Relaxed structures from a DFT study of AlEt3 adsorbed on TiN(111), with a full layer of O in the places of the next N, and H on one O in three

They can include metastable forms and reference structures, such as a clean host or a free molecule. Learned potentials proposed many of the starting structures, and made any amorphous part.

A slab (AlC6H19N36O24Ti48), relaxed in r2SCAN+rVV10 with the first 48 atoms held:
134
Lattice="10.3475 0 0 -5.1737 8.9612 0 0 0 31" pbc="T T F"
O 1.725 0 5
O 6.898 0 5
O -0.862 1.494 5
O 4.311 1.494 5
O 1.725 2.987 5
O 6.898 2.987 5
O -0.862 4.481 5
O 4.311 4.481 5
O -3.449 5.974 5
O 1.725 5.974 5
O -0.862 7.468 5
O 4.311 7.468 5
Ti 3.449 0 5.95
Ti 8.623 0 5.95
Ti 0.862 1.494 5.95
Ti 6.036 1.494 5.95
Ti -1.725 2.987 5.95
Ti 3.449 2.987 5.95
Ti 0.862 4.481 5.95
Ti 6.036 4.481 5.95
Ti -1.725 5.974 5.95
Ti 3.449 5.974 5.95
Ti -4.311 7.468 5.95
Ti 0.862 7.468 5.95
N 0 0 7.17
N 5.174 0 7.17
N 2.587 1.494 7.17
N 7.761 1.494 7.17
N 0 2.987 7.17
N 5.174 2.987 7.17
N -2.587 4.481 7.17
N 2.587 4.481 7.17
N 0 5.974 7.17
N 5.174 5.974 7.17
N -2.587 7.468 7.17
N 2.587 7.468 7.17
Ti 1.725 0 8.389
Ti 6.898 0 8.389
Ti -0.862 1.494 8.389
Ti 4.311 1.494 8.389
Ti 1.725 2.987 8.389
Ti 6.898 2.987 8.389
Ti -0.862 4.481 8.389
Ti 4.311 4.481 8.389
Ti -3.449 5.974 8.389
Ti 1.725 5.974 8.389
Ti -0.862 7.468 8.389
Ti 4.311 7.468 8.389
N 0.86 1.496 9.616
N 6.035 1.498 9.616
N -1.719 2.987 9.616
N 3.453 2.988 9.617
N 0.862 4.477 9.613
N 6.036 4.477 9.614
N -1.726 5.979 9.615
N 3.447 5.977 9.616
N -4.309 7.467 9.617
N 0.866 7.47 9.614
N -1.728 8.96 9.615
N 3.447 8.957 9.614
Ti 0.001 -0.001 10.839
Ti 2.585 1.499 10.844
Ti 7.762 1.492 10.836
Ti -2.586 4.481 10.837
Ti 2.589 4.478 10.832
Ti 0.003 5.971 10.836
Ti 5.167 5.968 10.841
Ti -0.002 8.959 10.835
Ti 0.008 2.991 10.862
Ti 5.17 2.992 10.861
Ti -2.587 7.471 10.852
Ti 2.588 7.466 10.858
N -0.859 1.499 12.073
N 4.317 1.499 12.067
N 1.716 2.987 12.069
N 6.891 2.987 12.07
N -0.863 4.47 12.063
N 4.316 4.47 12.07
N -3.445 5.983 12.068
N 1.729 5.981 12.062
N -0.877 7.47 12.069
N 4.3 7.471 12.066
N -3.442 8.95 12.072
N 1.732 8.95 12.069
Ti 3.386 2.981 13.238
Ti 0.877 4.54 13.226
Ti 3.49 5.929 13.232
Ti 3.482 0.08 13.266
Ti 8.66 0.064 13.275
Ti 0.897 1.427 13.257
Ti 6.075 1.429 13.255
Ti 8.553 2.985 13.265
Ti 6.077 4.547 13.261
Ti -1.674 5.909 13.253
Ti 0.786 7.474 13.251
Ti 5.956 7.46 13.254
O 2.581 1.497 14.271
O 7.758 1.49 14.263
O 5.184 2.979 14.347
O -2.589 4.482 14.26
O 0.007 5.976 14.259
O 5.17 5.963 14.265
O -0.004 8.958 14.262
O 5.174 8.954 14.265
O 0.01 2.989 14.354
O 2.566 4.492 14.41
O -2.588 7.463 14.385
O 2.577 7.455 14.352
H 5.117 2.998 15.321
H 0.179 3.08 15.316
H 2.532 7.275 15.314
H -2.592 7.448 15.349
Al 2.463 4.54 16.32
H -1.074 4.59 16.277
H 4.356 7.463 16.346
H 4.046 2.48 16.61
H 4.968 4.011 16.698
H 1.812 7.143 16.838
H 0.551 2.671 16.896
C 4.036 3.508 17.006
C 0.785 3.733 17.093
C 2.577 6.394 17.105
C -0.508 4.557 17.21
C 3.953 7.062 17.281
H -0.281 5.595 17.466
H 4.689 6.338 17.638
H -1.182 4.169 17.98
H 3.93 7.888 17.999
H 1.212 3.65 18.106
H 2.223 6.102 18.107
C 4.056 3.411 18.54
H 3.208 2.83 18.909
H 4.962 2.933 18.924
H 3.994 4.399 19.006

A slab (AlC6H19N36O24Ti48), relaxed in r2SCAN+rVV10 with the first 48 atoms held:
134
Lattice="10.3475 0 0 -5.1737 8.9612 0 0 0 31" pbc="T T F"
O 1.725 0 5
O 6.898 0 5
O -0.862 1.494 5
O 4.311 1.494 5
O 1.725 2.987 5
O 6.898 2.987 5
O -0.862 4.481 5
O 4.311 4.481 5
O -3.449 5.974 5
O 1.725 5.974 5
O -0.862 7.468 5
O 4.311 7.468 5
Ti 3.449 0 5.95
Ti 8.623 0 5.95
Ti 0.862 1.494 5.95
Ti 6.036 1.494 5.95
Ti -1.725 2.987 5.95
Ti 3.449 2.987 5.95
Ti 0.862 4.481 5.95
Ti 6.036 4.481 5.95
Ti -1.725 5.974 5.95
Ti 3.449 5.974 5.95
Ti -4.311 7.468 5.95
Ti 0.862 7.468 5.95
N 0 0 7.17
N 5.174 0 7.17
N 2.587 1.494 7.17
N 7.761 1.494 7.17
N 0 2.987 7.17
N 5.174 2.987 7.17
N -2.587 4.481 7.17
N 2.587 4.481 7.17
N 0 5.974 7.17
N 5.174 5.974 7.17
N -2.587 7.468 7.17
N 2.587 7.468 7.17
Ti 1.725 0 8.389
Ti 6.898 0 8.389
Ti -0.862 1.494 8.389
Ti 4.311 1.494 8.389
Ti 1.725 2.987 8.389
Ti 6.898 2.987 8.389
Ti -0.862 4.481 8.389
Ti 4.311 4.481 8.389
Ti -3.449 5.974 8.389
Ti 1.725 5.974 8.389
Ti -0.862 7.468 8.389
Ti 4.311 7.468 8.389
N 0.861 1.498 9.615
N 6.034 1.496 9.616
N -1.722 2.986 9.617
N 3.453 2.99 9.614
N 0.858 4.479 9.615
N 6.034 4.476 9.614
N -1.727 5.976 9.615
N 3.447 5.979 9.616
N -4.306 7.469 9.616
N 0.867 7.469 9.616
N -1.725 8.958 9.613
N 3.449 8.957 9.613
Ti 0 0.001 10.837
Ti 2.589 1.491 10.837
Ti 7.754 1.488 10.841
Ti -2.586 4.48 10.837
Ti 2.585 4.478 10.835
Ti -0.002 5.98 10.843
Ti 5.175 5.973 10.835
Ti 0.001 8.959 10.833
Ti 0 2.99 10.853
Ti 5.174 2.985 10.859
Ti -2.58 7.472 10.862
Ti 2.583 7.472 10.861
N -0.857 1.502 12.069
N 4.316 1.501 12.063
N 1.709 2.988 12.07
N 6.887 2.99 12.066
N -0.856 4.471 12.072
N 4.319 4.47 12.069
N -3.445 5.981 12.072
N 1.73 5.979 12.065
N -0.871 7.468 12.068
N 4.303 7.468 12.07
N -3.45 8.952 12.063
N 1.73 8.95 12.07
Ti 3.466 0.06 13.225
Ti 6.078 1.447 13.234
Ti 0.8 7.46 13.236
Ti 8.665 0.066 13.263
Ti 0.912 1.427 13.258
Ti 3.371 2.991 13.251
Ti 8.542 2.98 13.253
Ti 6.073 4.547 13.273
Ti 0.896 4.559 13.265
Ti -1.689 5.91 13.257
Ti 3.487 5.91 13.255
Ti 5.964 7.467 13.263
O 0 0.001 14.265
O 2.592 1.492 14.265
O 7.757 1.484 14.265
O 5.163 2.978 14.347
O 2.583 4.477 14.262
O 7.761 4.473 14.263
O -0.004 5.977 14.269
O 5.171 5.971 14.262
O -2.583 7.474 14.346
O 2.595 7.46 14.349
O 5.158 0.003 14.41
O -0.003 2.985 14.385
H 5.117 2.815 15.31
H -0.014 2.982 15.349
H 2.53 7.486 15.323
H -2.448 7.601 15.308
Al 5.084 0.017 16.324
H 6.865 2.992 16.312
H -1.908 5.948 16.359
H 1.568 6.982 16.699
H 2.455 8.533 16.718
H 4.306 2.578 16.772
H -2.714 8.385 16.804
C 1.525 8.031 17.033
C 5.105 1.884 17.084
C -1.706 8.035 17.084
C 6.446 2.624 17.254
C -1.693 6.506 17.275
H -0.707 6.166 17.604
H 7.202 1.953 17.669
H 6.369 3.485 17.925
H -2.421 6.172 18.021
H 4.755 1.622 18.095
H -1.614 8.482 18.087
C 1.512 8.023 18.572
H 6.665 0.077 18.974
H 0.626 7.512 18.959
H 2.385 7.524 19.003

A slab (AlC6H19N36O24Ti48), relaxed in r2SCAN+rVV10 with the first 48 atoms held:
134
Lattice="10.3475 0 0 -5.1737 8.9612 0 0 0 31" pbc="T T F"
O 1.725 0 5
O 6.898 0 5
O -0.862 1.494 5
O 4.311 1.494 5
O 1.725 2.987 5
O 6.898 2.987 5
O -0.862 4.481 5
O 4.311 4.481 5
O -3.449 5.974 5
O 1.725 5.974 5
O -0.862 7.468 5
O 4.311 7.468 5
Ti 3.449 0 5.95
Ti 8.623 0 5.95
Ti 0.862 1.494 5.95
Ti 6.036 1.494 5.95
Ti -1.725 2.987 5.95
Ti 3.449 2.987 5.95
Ti 0.862 4.481 5.95
Ti 6.036 4.481 5.95
Ti -1.725 5.974 5.95
Ti 3.449 5.974 5.95
Ti -4.311 7.468 5.95
Ti 0.862 7.468 5.95
N 0 0 7.17
N 5.174 0 7.17
N 2.587 1.494 7.17
N 7.761 1.494 7.17
N 0 2.987 7.17
N 5.174 2.987 7.17
N -2.587 4.481 7.17
N 2.587 4.481 7.17
N 0 5.974 7.17
N 5.174 5.974 7.17
N -2.587 7.468 7.17
N 2.587 7.468 7.17
Ti 1.725 0 8.389
Ti 6.898 0 8.389
Ti -0.862 1.494 8.389
Ti 4.311 1.494 8.389
Ti 1.725 2.987 8.389
Ti 6.898 2.987 8.389
Ti -0.862 4.481 8.389
Ti 4.311 4.481 8.389
Ti -3.449 5.974 8.389
Ti 1.725 5.974 8.389
Ti -0.862 7.468 8.389
Ti 4.311 7.468 8.389
N 0.86 1.496 9.616
N 6.035 1.499 9.616
N -1.721 2.99 9.614
N 3.452 2.986 9.618
N 0.861 4.476 9.614
N 6.032 4.479 9.615
N -1.726 5.979 9.616
N 3.447 5.976 9.615
N -4.307 7.469 9.616
N 0.868 7.468 9.616
N -1.725 8.957 9.613
N 3.449 8.958 9.613
Ti 5.174 0.001 10.837
Ti 2.581 1.488 10.841
Ti 7.763 1.491 10.836
Ti 2.589 4.48 10.838
Ti 7.76 4.478 10.835
Ti 0.001 5.973 10.836
Ti 5.172 5.981 10.844
Ti -5.172 8.959 10.833
Ti 0.001 2.986 10.859
Ti 5.173 2.991 10.853
Ti -2.59 7.473 10.861
Ti 2.594 7.472 10.862
N -0.858 1.502 12.062
N 4.317 1.503 12.07
N 1.715 2.991 12.066
N 6.885 2.989 12.07
N -0.854 4.469 12.07
N 4.318 4.471 12.073
N -3.443 5.98 12.065
N 1.728 5.98 12.073
N -0.871 7.468 12.069
N 4.303 7.468 12.068
N -3.443 8.95 12.07
N 1.723 8.952 12.062
Ti 8.639 0.059 13.223
Ti 0.904 1.449 13.229
Ti 5.973 7.462 13.237
Ti 3.49 0.068 13.262
Ti 6.087 1.427 13.257
Ti 3.369 2.98 13.256
Ti 8.549 2.99 13.253
Ti 0.899 4.545 13.276
Ti 6.069 4.56 13.264
Ti -1.685 5.909 13.255
Ti 3.485 5.909 13.258
Ti 0.789 7.468 13.262
O 5.173 0.001 14.264
O 2.582 1.485 14.268
O 7.765 1.49 14.262
O 2.587 4.473 14.266
O 7.755 4.479 14.259
O -0.002 5.972 14.262
O 5.17 5.978 14.269
O -2.578 7.459 14.347
O 2.59 7.474 14.349
O 10.326 0.012 14.41
O -0.004 2.973 14.351
O 5.174 2.985 14.385
H 0.005 2.773 15.313
H 5.175 2.982 15.349
H -2.637 7.49 15.321
H 2.712 7.598 15.311
Al 10.232 0.079 16.32
H 8.492 3.165 16.326
H 3.376 5.985 16.389
H -2.731 8.626 16.636
H -3.633 7.08 16.673
H 2.455 8.399 16.802
H 0.634 2.654 16.866
C -3.643 8.131 17.008
C -0.181 1.944 17.088
C 3.468 8.08 17.101
C -1.518 2.687 17.248
C 3.522 6.556 17.311
H 8.036 1.994 17.538
H 4.5 6.254 17.693
H -1.472 3.47 18.012
H 2.77 6.203 18.022
H 0.125 1.61 18.093
H 3.538 8.547 18.098
C -3.564 8.122 18.544
H 1.714 0.175 18.937
H -2.717 7.543 18.922
H 5.88 7.699 18.99

A slab (AlC6H19N36O24Ti48), relaxed in rev-vdW-DF2 with the first 48 atoms held:
134
Lattice="10.362 0 0 -5.181 8.9737 0 0 0 31.0434" pbc="T T F"
O 1.727 0 5.007
O 6.908 0 5.007
O -0.863 1.496 5.007
O 4.317 1.496 5.007
O 1.727 2.991 5.007
O 6.908 2.991 5.007
O -0.863 4.487 5.007
O 4.317 4.487 5.007
O -3.454 5.982 5.007
O 1.727 5.982 5.007
O -0.863 7.479 5.007
O 4.317 7.479 5.007
Ti 3.454 0 5.958
Ti 8.635 0 5.958
Ti 0.863 1.496 5.958
Ti 6.045 1.496 5.958
Ti -1.727 2.991 5.958
Ti 3.454 2.991 5.958
Ti 0.863 4.487 5.958
Ti 6.045 4.487 5.958
Ti -1.727 5.982 5.958
Ti 3.454 5.982 5.958
Ti -4.317 7.479 5.958
Ti 0.863 7.479 5.958
N 0 0 7.18
N 5.181 0 7.18
N 2.591 1.496 7.18
N 7.772 1.496 7.18
N 0 2.991 7.18
N 5.181 2.991 7.18
N -2.591 4.487 7.18
N 2.591 4.487 7.18
N 0 5.982 7.18
N 5.181 5.982 7.18
N -2.591 7.479 7.18
N 2.591 7.479 7.18
Ti 1.727 0 8.401
Ti 6.908 0 8.401
Ti -0.863 1.496 8.401
Ti 4.317 1.496 8.401
Ti 1.727 2.991 8.401
Ti 6.908 2.991 8.401
Ti -0.863 4.487 8.401
Ti 4.317 4.487 8.401
Ti -3.454 5.982 8.401
Ti 1.727 5.982 8.401
Ti -0.863 7.479 8.401
Ti 4.317 7.479 8.401
N 0.861 1.498 9.628
N 6.043 1.5 9.63
N -1.722 2.992 9.63
N 3.459 2.993 9.629
N 0.863 4.483 9.627
N 6.044 4.483 9.627
N -1.727 5.987 9.629
N 3.451 5.986 9.629
N -4.314 7.478 9.63
N 0.867 7.481 9.629
N -1.73 8.972 9.628
N 3.451 8.97 9.629
Ti 2.591 4.486 10.846
Ti 0 0 10.852
Ti 2.589 1.501 10.854
Ti 7.772 1.496 10.854
Ti 0.006 2.995 10.876
Ti 5.179 2.995 10.874
Ti -2.59 4.487 10.854
Ti 0.004 5.98 10.853
Ti 5.176 5.979 10.853
Ti -2.589 7.481 10.866
Ti 2.591 7.476 10.874
Ti -0.001 8.973 10.853
N -0.861 1.502 12.087
N 4.325 1.501 12.08
N 1.717 2.992 12.08
N 6.899 2.991 12.088
N -0.861 4.476 12.081
N 4.323 4.478 12.08
N -3.447 5.992 12.082
N 1.732 5.99 12.079
N -0.878 7.479 12.084
N 4.306 7.482 12.08
N -3.447 8.961 12.083
N 1.733 8.966 12.088
Ti 3.392 2.982 13.245
Ti 3.495 5.936 13.248
Ti 3.487 0.076 13.278
Ti 8.671 0.064 13.292
Ti 0.898 1.429 13.268
Ti 6.082 1.435 13.285
Ti 8.564 2.99 13.284
Ti 0.886 4.545 13.25
Ti 6.086 4.552 13.275
Ti -1.676 5.918 13.273
Ti 0.789 7.483 13.269
Ti 5.965 7.469 13.271
O 2.583 1.5 14.289
O 7.77 1.493 14.295
O -2.591 4.49 14.29
O 0.008 5.982 14.289
O 5.177 5.972 14.289
O -0.006 8.97 14.29
O 5.183 8.967 14.29
O 0.012 2.99 14.379
O 5.172 3 14.378
O 2.59 4.485 14.435
O -2.592 7.476 14.411
O 2.583 7.464 14.38
H 0.176 3.043 15.353
H 5.037 3.114 15.351
H 2.546 7.289 15.353
H -2.595 7.471 15.385
H 4.197 1.385 16.374
Al 2.592 4.481 16.371
H -0.888 4.639 16.377
H 4.463 7.426 16.378
H 0.686 2.584 16.862
H 5.189 3.774 16.864
H 1.902 7.08 16.865
C 4.159 3.462 17.151
C 0.929 3.631 17.152
C 2.689 6.346 17.153
C 4.08 1.931 17.323
C -0.359 4.462 17.326
C 4.053 7.045 17.326
H 3.099 1.636 17.726
H -0.125 5.458 17.735
H 4.801 6.341 17.722
H 4.847 1.544 18.014
H -1.078 3.987 18.014
H 4.004 7.897 18.024
H 1.35 3.457 18.165
H 4.097 3.913 18.164
H 2.328 6.066 18.166

A slab (AlC6H19N36O24Ti48), relaxed in vdW-DF2 with the first 48 atoms held:
134
Lattice="10.6041 0 0 -5.3021 9.1834 0 0 0 31.7688" pbc="T T F"
O 1.768 0 5.124
O 7.069 0 5.124
O -0.883 1.531 5.124
O 4.418 1.531 5.124
O 1.768 3.061 5.124
O 7.069 3.061 5.124
O -0.883 4.592 5.124
O 4.418 4.592 5.124
O -3.535 6.122 5.124
O 1.768 6.122 5.124
O -0.883 7.653 5.124
O 4.418 7.653 5.124
Ti 3.534 0 6.098
Ti 8.837 0 6.098
Ti 0.883 1.531 6.098
Ti 6.186 1.531 6.098
Ti -1.768 3.061 6.098
Ti 3.534 3.061 6.098
Ti 0.883 4.592 6.098
Ti 6.186 4.592 6.098
Ti -1.768 6.122 6.098
Ti 3.534 6.122 6.098
Ti -4.418 7.653 6.098
Ti 0.883 7.653 6.098
N 0 0 7.348
N 5.302 0 7.348
N 2.651 1.531 7.348
N 7.953 1.531 7.348
N 0 3.061 7.348
N 5.302 3.061 7.348
N -2.651 4.592 7.348
N 2.651 4.592 7.348
N 0 6.122 7.348
N 5.302 6.122 7.348
N -2.651 7.653 7.348
N 2.651 7.653 7.348
Ti 1.768 0 8.597
Ti 7.069 0 8.597
Ti -0.883 1.531 8.597
Ti 4.418 1.531 8.597
Ti 1.768 3.061 8.597
Ti 7.069 3.061 8.597
Ti -0.883 4.592 8.597
Ti 4.418 4.592 8.597
Ti -3.535 6.122 8.597
Ti 1.768 6.122 8.597
Ti -0.883 7.653 8.597
Ti 4.418 7.653 8.597
N 0.881 1.535 9.851
N 6.183 1.537 9.852
N -1.761 3.063 9.852
N 3.539 3.064 9.854
N 0.884 4.588 9.851
N 6.184 4.587 9.85
N -1.766 6.128 9.853
N 3.532 6.125 9.853
N -4.415 7.651 9.853
N 0.888 7.655 9.852
N -1.771 9.182 9.852
N 3.532 9.178 9.851
Ti 0.002 0.001 11.09
Ti 2.648 1.54 11.104
Ti 7.953 1.531 11.09
Ti 0.009 3.068 11.139
Ti 5.298 3.067 11.137
Ti 2.651 4.591 11.095
Ti 7.951 4.593 11.092
Ti 0.007 6.119 11.102
Ti 5.293 6.117 11.102
Ti 2.653 7.649 11.137
Ti -2.649 7.657 11.125
Ti -0.001 9.179 11.091
N -0.88 1.536 12.361
N 4.423 1.536 12.362
N 1.76 3.066 12.369
N 7.061 3.062 12.362
N -0.881 4.584 12.363
N 4.419 4.584 12.369
N -3.529 6.13 12.363
N 1.774 6.125 12.368
N -0.897 7.655 12.365
N 4.41 7.655 12.362
N -3.529 9.172 12.365
N 1.771 9.176 12.362
Ti 3.576 0.09 13.593
Ti 8.882 0.08 13.592
Ti 0.927 1.45 13.579
Ti 6.233 1.457 13.584
Ti 3.457 3.063 13.571
Ti 8.749 3.062 13.584
Ti 0.922 4.659 13.577
Ti 6.236 4.672 13.587
Ti -1.708 6.045 13.585
Ti 3.575 6.058 13.573
Ti 6.091 7.646 13.583
Ti 0.792 7.659 13.579
O 5.299 0 14.595
O 2.641 1.53 14.598
O 7.952 1.528 14.596
O -2.651 4.592 14.595
O 0.006 6.128 14.598
O 5.305 6.112 14.598
O 5.301 9.179 14.596
O -0.005 3.05 14.684
O 5.312 3.061 14.683
O -2.652 7.651 14.722
O 2.643 7.66 14.684
O 2.65 4.592 14.789
H 0.073 3.054 15.658
H 5.263 3.124 15.658
H -2.656 7.646 15.694
H 2.608 7.582 15.658
H -0.792 4.798 16.75
H 4.191 1.507 16.753
Al 2.65 4.592 16.805
H 4.552 7.47 16.751
H 0.751 2.705 17.183
H 5.236 3.889 17.182
H 1.967 7.184 17.184
C 4.242 3.58 17.554
C 0.978 3.72 17.555
C 2.732 6.477 17.555
C 4.175 2.033 17.712
C -0.33 4.551 17.71
C 4.107 7.192 17.71
H 3.245 1.739 18.207
H -0.12 5.504 18.204
H 4.826 6.533 18.204
H 5.002 1.638 18.312
H -1.084 4.032 18.311
H 4.035 8.105 18.312
H 1.344 3.498 18.571
H 4.253 4.009 18.57
H 2.357 6.27 18.57
